Relaxed structures from a DFT study of interstitial C inside the layer in free-standing monolayer 1T-SnS2

They can include metastable forms and reference structures, such as a clean host or a free molecule. Learned potentials proposed many of the starting structures, and made any amorphous part.

A slab (CS72Sn36, charge -2), relaxed in rev-vdW-DF2:
109
Lattice="22.0974 0 0 -11.0487 19.1369 0 0 0 19" pbc="T T F"
S 6.921 17.149 7.538
S 0.211 4.327 7.733
S 18.13 4.313 7.842
S 9.169 19.134 7.838
S 3.738 4.24 7.914
S -1.869 7.433 7.85
S 1.87 7.464 7.862
S 5.552 7.457 7.917
S -0.019 10.635 7.897
S 3.682 10.642 7.88
S 7.393 10.672 7.918
S 1.796 13.824 7.914
S 5.494 13.815 7.856
S 1.83 0.974 8.006
S 5.541 1.03 7.994
S 9.203 1.066 8.007
S 12.867 1.075 8.026
S 7.394 4.261 7.977
S 11.036 4.267 8.029
S 9.224 7.461 7.985
S 12.882 7.452 8.028
S 16.527 7.452 7.979
S -3.705 10.634 7.965
S 14.731 10.639 8.033
S 11.069 10.681 8.012
S -1.865 13.819 7.978
S 9.249 13.958 8.012
S -3.674 16.998 8.023
S -0.044 17.013 7.986
S 3.561 17.06 7.96
S 14.683 4.227 8.055
S -5.524 13.808 8.056
S 12.957 13.819 8.097
S -7.304 16.968 8.097
S 11.342 16.98 8.147
S 16.65 0.976 8.228
C 8.115 17.897 8.564
Sn 20.245 3.059 9.107
Sn 0.001 6.323 9.282
Sn 5.463 15.951 9.311
Sn 1.835 3.176 9.361
Sn 5.528 3.199 9.445
Sn 18.411 6.311 9.362
Sn 3.681 6.379 9.375
Sn 7.364 6.403 9.443
Sn -1.842 9.518 9.377
Sn 1.839 9.548 9.365
Sn 5.53 9.601 9.383
Sn 9.204 9.614 9.449
Sn -0.006 12.732 9.407
Sn 3.67 12.753 9.357
Sn 7.387 12.841 9.362
Sn 1.807 15.943 9.444
Sn 7.373 0.002 9.496
Sn 11.039 0.003 9.489
Sn 14.708 0.029 9.517
Sn 16.575 3.141 9.535
Sn 9.202 3.206 9.492
Sn 12.876 3.199 9.542
Sn 11.043 6.398 9.504
Sn 14.733 6.357 9.504
Sn 16.577 9.531 9.482
Sn 12.889 9.58 9.514
Sn -3.674 12.728 9.481
Sn 11.041 12.82 9.503
Sn -1.841 15.94 9.484
Sn -7.342 19.135 9.513
Sn 14.747 12.725 9.555
Sn -5.487 15.944 9.55
Sn 9.311 16.149 9.635
Sn -9.121 15.914 9.678
Sn -10.968 19.08 9.685
Sn 7.329 19.057 10.3
S -1.813 5.209 10.711
S 1.845 5.335 10.832
S 0.002 8.442 10.822
S 5.538 11.741 10.844
S 7.286 14.978 10.834
S 0.104 2.134 10.911
S 3.701 2.167 10.918
S 5.519 5.361 10.907
S -3.642 8.435 10.889
S 3.695 8.517 10.857
S 7.349 8.544 10.905
S -1.816 11.644 10.908
S 1.848 11.669 10.861
S 9.164 11.746 10.925
S 0.003 14.844 10.935
S 3.681 14.85 10.855
S 7.367 2.145 10.961
S 11.013 2.131 10.992
S 14.675 2.122 11.046
S 9.181 5.347 10.967
S 16.588 5.323 10.962
S 12.865 5.352 11.01
S 11.019 8.535 10.972
S 14.726 8.491 10.988
S -5.487 11.647 10.994
S 12.876 11.69 11.014
S -3.643 14.852 10.995
S -5.471 18.094 11.015
S -1.835 18.07 10.978
S 1.806 18.063 10.968
S -7.283 14.826 11.091
S 11.051 14.858 11.091
S 5.301 17.867 11.12
S -9.063 18.082 11.117
S 18.39 2.209 11.164
S 9.47 18.158 11.462
